Relaxed crystal structures

SrMg4Pd (Pmma), relaxed in r2SCAN:
{"group": "Pmma", "cell": {"a": 8.824, "b": 4.324, "c": 7.85}, "sites": [["Sr", "2e", 0.25, 0, 0.4075], ["Mg", "2a", 0, 0, 0], ["Mg", "2f", 0.25, 0.5, 0.0388], ["Mg", "4j", 0.0674, 0.5, 0.7117], ["Pd", "2e", 0.25, 0, 0.8104]]}

CaMg4Zn (Pmma), relaxed in r2SCAN:
{"group": "Pmma", "cell": {"a": 8.542, "b": 4.372, "c": 7.713}, "sites": [["Ca", "2e", 0.25, 0, 0.3933], ["Mg", "2a", 0, 0, 0], ["Mg", "2f", 0.25, 0.5, 0.0455], ["Mg", "4j", 0.062, 0.5, 0.6968], ["Zn", "2e", 0.25, 0, 0.7893]]}

PrRuAl4 (Pmma), relaxed in r2SCAN:
{"group": "Pmma", "cell": {"a": 7.765, "b": 4.16, "c": 7.031}, "sites": [["Pr", "2e", 0.25, 0, 0.3745], ["Ru", "2e", 0.25, 0, 0.8078], ["Al", "2a", 0, 0, 0], ["Al", "2f", 0.25, 0.5, 0.0371], ["Al", "4j", 0.0689, 0.5, 0.6983]]}

NaMg4Ga (Pmma), relaxed in r2SCAN:
{"group": "Pmma", "cell": {"a": 8.866, "b": 4.363, "c": 7.534}, "sites": [["Na", "2e", 0.25, 0, 0.3941], ["Mg", "2a", 0, 0, 0], ["Mg", "2f", 0.25, 0.5, 0.0488], ["Mg", "4j", 0.066, 0.5, 0.6958], ["Ga", "2e", 0.25, 0, 0.7961]]}

CaMg4Zn (Pmma), relaxed in PBEsol:
{"group": "Pmma", "cell": {"a": 8.71, "b": 4.199, "c": 7.742}, "sites": [["Ca", "2e", 0.25, 0, 0.3965], ["Mg", "2a", 0, 0, 0], ["Mg", "2f", 0.25, 0.5, 0.0496], ["Mg", "4j", 0.0594, 0.5, 0.6934], ["Zn", "2e", 0.25, 0, 0.7926]]}
